Relaxed structures: amorphous As29Ga19Te52

A learned potential made each cell by melting and quenching, and DFT then relaxed it at 0 K.

A cell of the glass, with its volume free (As29Ga19Te52), relaxed in r2SCAN+rVV10:
100
Lattice="14.6606 0 0 0 14.6606 0 0 0 14.6606" pbc="T T T"
Te 7.106 13.893 0
Ga 10.324 1.898 0.206
Ga 14.144 3.263 0.199
As 8.945 10.014 0.503
As 3.398 0.524 0.688
As 11.293 10.907 0.682
Ga 6.712 2.72 0.791
Te 0.666 5.495 1.012
Te 0.399 12.677 1.316
Ga 3.931 7.758 1.364
Te 7.496 5.065 1.493
As 10.226 13.052 1.591
Ga 2.842 4.11 1.743
Ga 2.774 11.491 1.665
As 7.934 11.994 1.701
Te 6.087 9.154 1.814
Te 1.71 9.119 1.938
As 6.962 0.692 2.211
Te 14.26 1.685 2.306
Te 9.506 1.263 2.676
Te 2.305 1.722 2.935
As 11.814 10.259 2.969
Te 3.712 5.965 3.322
Ga 14.159 5.612 3.396
Te 4.172 12.786 3.409
Te 9.94 8.515 3.495
Te 11.692 4.629 3.744
Ga 6.205 5.085 3.686
Te 11.094 12.775 4.063
Ga 6.129 9.125 4.419
Te 5.731 2.763 4.731
Te 13.993 7.934 4.661
Te 0.393 11.822 4.83
Ga 11.551 7.01 5.013
Te 8.195 10.742 5.036
Te 0.907 4.202 5.191
Te 7.249 6.791 5.433
Te 3.77 8.875 5.526
Ga 2.592 13.12 5.455
Te 13.207 0.787 5.57
Ga 13.001 3.397 5.741
Te 6.997 13.26 5.836
Ga 9.471 14.285 6.044
Te 2.565 0.797 6.616
Te 9.334 2.195 6.614
Ga 4.871 6.837 6.673
Te 4.181 4.101 6.831
As 11.799 11.052 6.933
Te 0.803 6.432 6.974
Te 10.517 6.741 7.385
Te 14.349 11.228 7.434
Te 3.342 11.846 7.706
As 10.932 13.263 7.772
As 12.693 4.31 7.971
As 12.805 0.207 8.093
Te 6.952 9.855 8.23
Ga 5.92 12.267 8.157
Ga 11.344 2.235 8.302
As 6.386 3.373 8.379
Te 0.126 2.818 8.806
As 7.383 5.652 8.822
As 12.468 7.878 8.82
Ga 2.612 14.122 8.847
As 10.96 9.829 8.972
Te 2.085 4.907 9.117
Te 4.975 6.715 9.376
As 9.315 12.571 9.52
As 8.089 0.053 9.585
As 5.736 9.055 10.414
As 6.226 13.294 10.4
Te 0.485 13.849 10.395
Te 3.25 9.899 10.487
Te 4.301 0.382 10.674
Te 14.554 9.638 10.749
As 11.64 6.552 10.788
Te 5.902 3.275 10.949
Te 12.217 11.106 10.929
Te 11.118 2.739 10.987
As 8.082 4.881 11.087
Ga 13.693 3.463 11.158
As 8.992 8.635 11.285
As 11.705 0.21 11.413
As 9.392 14.008 11.566
Te 14.015 5.986 11.665
As 7.575 6.923 12.502
As 11.109 8.254 12.513
As 1.874 13.071 12.548
Te 8.193 10.666 12.724
Te 0.942 2.605 12.755
Ga 3.213 9.296 13.028
Te 8.211 2.152 13.323
As 14.55 11.845 13.524
Te 3.888 6.848 13.597
Te 0.568 9.274 13.71
Te 11.931 14.607 14.012
Te 9.645 6.688 14.08
Te 4.221 11.462 14.142
As 1.141 0.177 14.256
Te 4.197 2.949 14.409
Te 11.744 4.048 14.533

A cell of the glass, with its volume free (As29Ga19Te52), relaxed in r2SCAN+rVV10:
100
Lattice="14.6477 0 0 0 14.6477 0 0 0 14.6477" pbc="T T T"
As 1.088 12.898 0.031
As 4.266 3.755 0.238
Te 4.637 1.181 0.277
As 11.945 13.466 0.288
Te 7.173 6.732 0.457
Te 13.546 6.831 0.861
Te 4.501 12.323 1.052
Te 8.12 13.155 1.099
Te 7.829 3.543 1.363
As 10.429 0.361 1.457
Te 10.657 9.537 1.5
Ga 8.296 10.505 1.485
As 2.173 11.253 1.528
Ga 10.369 4.352 1.563
As 2.981 6.236 1.659
As 14.022 13.84 1.679
As 1.086 7.828 1.862
Te 12.25 2.391 2.007
Te 4.541 8.092 2.623
Ga 4.381 1.333 2.868
Te 0.594 3.891 3.061
Te 13.927 11.814 3.337
Ga 11.377 11.164 3.39
Ga 5.228 12.061 3.534
As 7.099 4.752 3.582
Te 10.626 5.978 3.605
Te 10.057 13.516 3.639
Te 2.287 0.102 3.785
As 4.801 3.656 3.838
Te 7.06 10.164 3.839
As 2.726 5.172 3.851
Te 6.347 14.471 4.017
Te 0.43 8.052 4.51
Ga 3.013 8.698 4.682
Ga 0.965 2.049 4.835
As 11.441 2.116 5.012
Te 3.049 11.35 4.972
Te 8.187 2.872 5.091
As 11.621 4.546 5.599
As 11.198 10.1 5.619
Ga 8.768 10.489 5.947
Te 13.582 1.124 6.12
Ga 4.905 3.24 6.272
Te 5.354 0.599 6.62
As 9.366 4.714 6.651
Te 4.005 7.34 6.697
Te 12.133 12.301 6.709
Te 2.257 3.263 6.932
Te 10.123 1.033 7.119
Te 14.605 6.473 7.134
Te 7.865 8.292 7.163
Te 4.868 11.621 7.159
Te 8.059 12.566 7.344
Te 1.331 13.99 7.78
Ga 5.52 9.101 7.915
Te 0.813 10.154 7.868
Te 6.207 4.702 8.03
As 3.148 1.087 8.181
Ga 1.927 7.86 8.248
Ga 10.299 11.963 8.522
As 9.809 3.152 8.578
Ga 2.596 11.835 8.615
As 12.084 4.12 8.818
As 10.335 9.542 8.978
Te 10.793 6.368 9.073
Ga 13.152 7.489 9.217
Te 7.262 0.504 9.616
Ga 6.409 2.938 9.934
Te 14.546 2.015 10.039
As 12.592 9.742 10.12
As 8.365 9.764 10.454
Te 2.84 7.233 10.643
Te 4.901 9.164 10.554
Te 3.871 3.188 10.898
Te 7.815 7.197 10.854
Te 10.686 12.769 11.014
Te 14.463 5.969 11.131
As 12.908 3.696 11.171
Te 2.906 11.834 11.209
Te 0.19 12.966 11.261
Te 3.654 0.385 11.428
Ga 8.749 14.478 11.638
Ga 1.098 0.816 12.056
Te 7.442 3.686 12.312
Te 11.554 8.7 12.271
As 0.758 9.614 12.573
As 9.173 10.82 12.574
As 5.052 4.73 12.75
Te 7.188 12.703 12.902
Te 10.017 1.655 13.002
As 12.396 0.465 13.106
Ga 8.645 6.075 13.073
Ga 13.832 7.758 13.111
As 14.092 11.549 13.413
Te 1.792 4.018 13.909
Te 11.014 5.382 13.86
As 13.295 2.529 14.129
Te 6.893 9.409 14.183
As 0.927 1.6 14.418
Te 2.5 9.218 14.45

A cell of the glass, with its volume free (As29Ga19Te52), relaxed in r2SCAN+rVV10:
100
Lattice="14.7228 0 0 0 14.7228 0 0 0 14.7228" pbc="T T T"
Te 14.109 1.143 0.063
Te 5.877 11.203 0.284
Te 7.165 7.053 0.405
Te 0.473 8.935 0.397
As 1.619 14.505 0.444
Ga 5.012 1.366 0.74
Te 13.852 11.959 0.658
Te 11.819 7.885 0.894
Te 9.632 11.491 0.901
Te 6.131 3.734 1.067
As 12.336 3.583 1.26
As 12.492 14.201 1.287
Ga 8.725 3.142 1.357
As 14.237 5.15 1.352
Ga 11.856 10.392 1.781
As 3.234 6.88 2.286
Te 9.121 0.853 2.472
As 0.956 3.456 2.489
Te 10.156 5.011 2.514
Te 4.651 14.309 2.643
As 2.023 0.339 2.858
As 2.907 4.698 3.436
As 1.728 8.529 3.423
As 12.406 2.449 3.498
As 13.455 5.855 3.64
Te 5.475 7.032 3.654
Te 9.287 8.384 3.656
Te 13.617 14.551 3.741
As 7.151 10.049 4.077
Te 12.928 10.434 4.135
Te 7.982 12.56 4.056
Te 1.263 12.824 4.067
Te 4.364 11.183 4.418
As 14.274 3.639 4.531
Te 6.709 3.184 4.699
As 10.641 3.744 4.8
Ga 5.226 0.942 4.876
As 9.021 1.858 4.899
As 0.395 7.152 4.958
Ga 11.167 9.004 5.379
As 2.028 5.412 5.603
Te 2.966 1.804 5.845
Ga 4.046 6.827 5.824
Te 2.803 9.298 5.768
As 7.667 7.023 6.033
Te 6.834 13.998 6.267
Te 11.886 6.697 6.404
Ga 1.848 14.206 6.379
As 7.745 9.46 6.451
Ga 4.988 12.126 6.824
Te 14.153 0.052 7.289
Ga 6.566 3.728 7.41
Te 10.089 10.35 7.367
Ga 9.527 6.272 7.493
Te 5.713 6.286 7.837
Te 13.419 10.583 7.787
Te 9.102 3.689 7.96
Te 12.791 3.378 8.08
Te 5.953 10.143 8.196
Te 2.979 12.864 8.239
Te 5.226 1.617 8.372
As 0.119 2.017 8.952
Te 14.171 6.893 9.019
Ga 13.383 12.862 9.069
Te 11.011 13.83 9.289
Te 2.635 4.78 9.377
Te 2.291 9.053 9.471
Te 9.974 7.654 9.719
As 14.467 9.48 9.958
Te 7.178 0.532 10.081
Ga 12.696 4.931 10.19
As 10.33 5.268 10.728
As 1.563 6.761 10.682
As 11.579 1.012 10.997
As 14.081 1.235 11.198
Te 0.211 12.605 11.162
Te 6.345 4.463 11.419
Te 8.499 11.411 11.415
Te 5.261 8.395 11.509
Ga 3.727 4.002 11.605
Te 4.249 12.215 11.605
Ga 5.374 14.622 11.81
Te 3.113 1.387 11.945
Te 13.968 3.712 12.129
Te 12.004 9.896 12.153
Ga 6.304 10.636 12.469
Te 8.643 7.628 12.82
Ga 12.957 12.323 12.855
As 10.608 5.796 13.113
Te 11.078 14.156 13.093
Ga 5.439 6.408 13.234
Ga 7.061 2.936 13.367
Ga 9.667 10.177 13.38
As 13.342 7.983 13.511
Te 2.812 9.015 13.54
Te 9.691 3.252 13.58
Te 3.095 5.344 13.749
Te 6.868 0.294 13.932
As 3.437 11.562 14.09
As 2.775 1.895 14.512

A cell of the glass, with its volume free (As29Ga19Te52), relaxed in r2SCAN+rVV10:
100
Lattice="14.6168 0 0 0 14.6168 0 0 0 14.6168" pbc="T T T"
Te 9.703 2.566 0.112
As 9.187 7.123 0.097
Te 9.556 11.968 0.211
As 13.393 13.089 0.471
Te 14.419 0.892 0.711
Ga 11.162 8.558 0.692
Te 1.476 10.815 0.663
As 5.633 7.03 0.771
As 11.373 4.251 1.214
As 11.128 13.917 1.161
Te 2.054 4.094 1.293
Te 4.225 14.262 1.316
Te 6.456 3.039 1.357
Te 13.359 7.306 1.373
Te 6.837 10.152 2.033
Ga 12.838 2.455 2.092
Te 8.563 6.215 2.444
Te 7.964 14.485 2.369
Ga 4.173 3.476 2.711
Ga 2.439 10.018 2.949
Te 13.828 12.204 2.891
Te 10.77 9.897 2.974
Te 4.747 8.817 3.333
Ga 8.568 8.586 3.479
As 11.369 13.104 3.477
Te 0.279 3.706 3.555
As 9.094 1.772 3.778
Te 11.705 1.114 4.181
Te 1.257 7.995 4.183
As 1.117 1.264 4.258
Te 2.568 12.187 4.435
As 6.39 14.035 4.466
Te 4.851 5.312 4.608
Te 3.651 1.737 4.738
Te 11.809 7.57 5.027
As 6.656 11.643 5.251
Te 7.294 4.32 5.608
As 8.296 0.383 5.711
As 14.029 9.108 5.704
Te 7.725 8.133 5.865
As 4.374 11.55 6.223
Te 11.665 5.067 6.282
Ga 3.456 3.87 6.443
As 0.044 1.465 6.525
Te 10.143 11.498 6.542
Te 14.379 13.172 6.618
Ga 10.058 8.895 6.659
As 6.936 2.057 6.935
Te 0.902 4.237 7.1
Te 4.047 7.507 7.146
As 3.874 13.787 7.123
As 7.744 12.201 7.418
As 9.141 2.738 7.807
Te 0.348 7.951 7.867
Ga 4.527 9.815 8.088
Te 11.783 14.232 8.105
As 1.755 13.243 8.338
As 1.623 1.109 8.397
Ga 10.612 5.672 8.597
As 12.53 2.102 8.904
Te 4.534 3.797 8.924
Te 6.924 10.193 8.964
Te 10.461 8.256 9.191
Te 9.104 0.456 9.257
As 8.591 4.556 9.37
Te 5.183 14.125 9.366
Ga 4.373 6.467 9.482
Ga 1.97 4.229 9.558
Ga 13.044 7.868 9.63
As 14.361 0.903 10.049
Te 13.867 11.287 10.049
Te 12.726 5.185 10.21
Te 2.923 10.181 10.231
Ga 11.835 12.793 10.502
Te 1.959 6.591 10.636
Te 9.372 12.005 10.598
Ga 10.851 1.88 10.763
Te 6.338 7.372 11.039
Ga 4.019 12.477 10.979
Te 0.703 2.876 11.56
As 9.359 3.661 11.578
Te 13.836 9.07 11.853
Ga 4.63 9.119 12.09
As 4.442 2.143 12.238
As 10.987 5.425 12.214
Te 1.898 13.551 12.293
Te 11.783 0.04 12.429
Te 7.359 0.539 12.464
Ga 9.321 13.522 12.715
Te 5.492 11.511 12.975
Te 3.836 4.61 13.079
As 2.33 1.411 13.199
Te 11.54 10.349 13.394
As 12.451 4.012 13.637
Te 6.53 5.008 13.73
Te 14.198 6.128 13.666
Te 3.483 7.842 14.101
Ga 5.547 1.147 14.259
As 7.256 8.658 14.418
Ga 3.313 12.428 14.364

A cell of the glass, with its volume free (As29Ga19Te52), relaxed in r2SCAN+rVV10:
100
Lattice="14.6976 0 0 0 14.6976 0 0 0 14.6976" pbc="T T T"
As 11.869 12.773 0.017
Te 13.303 0.321 0.235
Ga 1.625 3.224 0.64
Te 10.616 3.56 0.565
As 9.301 14.57 0.827
Te 5.788 11.733 0.934
As 9.941 5.956 1.166
Te 8.235 2.229 1.437
As 7.079 8.232 1.521
Te 9.782 9.418 1.571
Te 3.525 8.585 1.695
Te 14.126 9.054 1.908
As 11.487 0.292 2.143
As 4.863 1.518 2.196
Te 14.165 3.163 2.189
Te 3.713 3.929 2.155
Ga 0.688 11.316 2.152
Te 7.373 5.801 2.33
As 12.055 12.572 2.504
Te 2.772 14.607 2.572
Ga 4.514 12.619 3.077
Ga 11.886 9.029 3.211
As 14.385 13.239 3.245
Te 8.124 12.667 3.451
Te 2.898 10.513 3.641
Te 11.611 6.39 3.819
As 5.914 1.31 4.409
Te 1.144 6.619 4.358
Ga 2.271 4.273 4.46
Te 0.588 2.298 4.569
As 6.055 13.542 4.814
As 10.317 12.901 4.967
Te 8.924 2.199 5.146
Te 8.471 9.224 5.37
As 14.438 11.981 5.422
As 7.713 5.319 5.507
As 13.671 5.792 5.541
Te 11.196 10.353 5.469
Ga 9.654 6.875 5.607
Te 5.908 7.331 5.612
As 3.994 1.604 5.986
Te 11.437 2.844 6.162
Te 4.251 4.199 6.162
Te 1.979 13.191 6.546
Te 12.999 13.927 6.468
As 13.37 7.778 6.938
Te 5.475 11.187 7.119
Te 8.935 13.187 7.183
Ga 7.894 2.162 7.543
Te 2.278 8.337 7.484
Ga 6.54 8.901 7.601
Te 11.005 7.061 7.908
Te 5.561 0.968 8.035
Ga 10.664 4.407 8.134
Te 7.996 4.746 8.144
Te 0.988 4.255 8.394
Ga 0.028 13.483 8.425
Ga 3.276 11.714 8.473
As 10.768 14.506 8.487
As 13.576 2.514 8.588
Ga 0.327 6.939 8.569
Te 14.437 11.062 9.375
Te 10.755 10.286 9.513
As 2.091 9.893 9.582
Te 9.046 1.377 9.743
As 4.188 2.448 9.938
As 5.083 4.816 9.862
Te 7.255 8.047 9.897
Te 7.244 12.744 10.139
Te 14.637 0.74 10.168
Te 12.072 3.763 10.306
Te 3.222 13.617 10.359
Ga 8.327 10.319 10.497
Te 11.429 12.739 10.53
As 3.096 6.104 10.568
As 1.725 4.093 10.926
Te 14.418 7.519 11.078
Ga 5.081 12.409 11.672
Te 5.822 1.78 11.864
As 14.396 5.096 12.036
Ga 9.164 13.138 11.957
Te 8.733 4.406 12.077
Ga 6.127 4.473 12.07
Te 4.567 9.883 12.174
As 10.934 7.407 12.504
As 3.398 6.836 12.96
Te 9.741 0.678 13.065
Te 8.551 10.833 13.091
Te 12.909 10.896 13.269
Te 1.917 1.55 13.4
As 8.935 6.467 13.579
As 6.815 7.792 13.69
Ga 10.771 9.512 13.763
Te 5.481 13.998 13.887
As 5.339 5.775 14.025
Te 1.338 5.671 14.199
Te 12.363 6.292 14.441
Te 1.564 11.904 14.35
Ga 3.737 10.431 14.529
Ga 2.849 14.199 14.641

A cell of the glass, with its volume free (As29Ga19Te52), relaxed in r2SCAN+rVV10:
100
Lattice="14.6344 0 0 0 14.6344 0 0 0 14.6344" pbc="T T T"
Ga 7.602 9.378 0.071
As 1.128 11.064 0.102
Ga 13.493 3.957 0.267
Te 7.204 6.745 0.329
As 5.025 11.311 0.447
Te 6.889 13.483 0.427
Te 10.889 3.683 0.711
Te 13.58 12.338 0.681
Te 2.778 2.122 1.161
Te 7.181 2.979 1.19
Te 3.725 8.783 1.158
As 11.445 7.074 1.291
Ga 11.239 1.245 1.449
Ga 3.005 14.263 1.76
As 0.339 8.121 2.03
As 1.779 10.206 2.321
Ga 5.049 2.11 2.398
Te 0.005 4.727 2.498
As 12.677 8.953 2.46
As 10.045 12.369 2.598
Te 13.6 1.15 2.727
Te 7.114 9.312 2.697
Te 5.485 14.056 2.816
Te 4.522 5.265 2.942
As 12.099 5.324 3.012
Te 9.345 0.271 3.082
Ga 13.95 13.176 3.1
Te 9.061 6.205 3.563
Te 1.828 13.17 3.818
Te 8.106 11.461 4.128
Ga 6.672 5.485 4.435
As 12.635 7.506 4.434
Te 11.91 12.179 4.541
Te 4.324 3.154 4.799
Te 2.061 6.908 5.074
Ga 10.994 0.018 5.222
As 12.751 1.749 5.175
As 7.599 3.37 5.337
As 9.864 4.385 5.339
As 1.855 1.725 5.549
Te 10.6 8.475 5.785
Ga 14.545 8.035 5.91
Te 6.218 7.475 6.108
Te 0.353 10.542 6.076
Te 4.506 11.368 6.266
Te 14.3 0.049 6.532
Te 7.169 14.426 6.648
As 3.792 0.545 6.754
Ga 3.681 7.445 7.002
Te 1.116 3.677 7.221
Te 9.756 0.155 7.513
As 9.856 5.629 7.519
As 6.917 3.404 7.695
As 12.27 5.109 7.675
As 13.293 7.334 7.918
Te 12.952 11.318 7.901
Ga 6.548 12.199 7.852
Te 2.684 13.11 7.952
Ga 6.318 5.742 8.072
As 11.58 9.095 8.231
Te 3.835 9.678 8.347
Te 8.129 10.237 8.293
Ga 0.04 1.75 8.581
As 9.125 3.532 8.747
As 3.93 1.883 8.862
Te 3.795 5.683 9.079
As 0.713 7.012 9.218
Te 12.36 1.814 9.857
Te 1.926 0.558 10.028
As 5.875 0.788 10.048
Te 7.541 7.054 10.049
Ga 12.408 4.519 10.083
As 0.804 9.344 10.068
Te 10.948 12.58 10.218
Te 5.324 12.769 10.276
Ga 8.87 11.016 10.668
As 8.272 4.523 10.851
Ga 4.937 7.205 10.916
Te 0.158 5.155 11.009
Te 13.125 9.133 11.294
Te 3.083 9.13 11.642
Te 14.491 13.1 11.576
Te 10.578 5.294 11.772
Te 9.772 8.947 12.017
As 12.416 11.561 12.123
As 7.214 12.224 12.127
Ga 13.146 0.701 12.212
Te 9.066 1.266 12.274
Te 4.855 1.619 12.327
Te 5.442 5.556 13.015
As 5.981 10.27 13.045
Te 0.172 2.268 13.432
Te 11.007 14.476 13.719
Ga 2.264 7.772 13.783
Ga 6.967 1.296 13.866
Te 2.843 5.257 13.858
Te 12.999 6.428 13.858
Te 3.051 12.875 14.097
As 14.605 8.487 14.243
Te 9.989 10.352 14.394
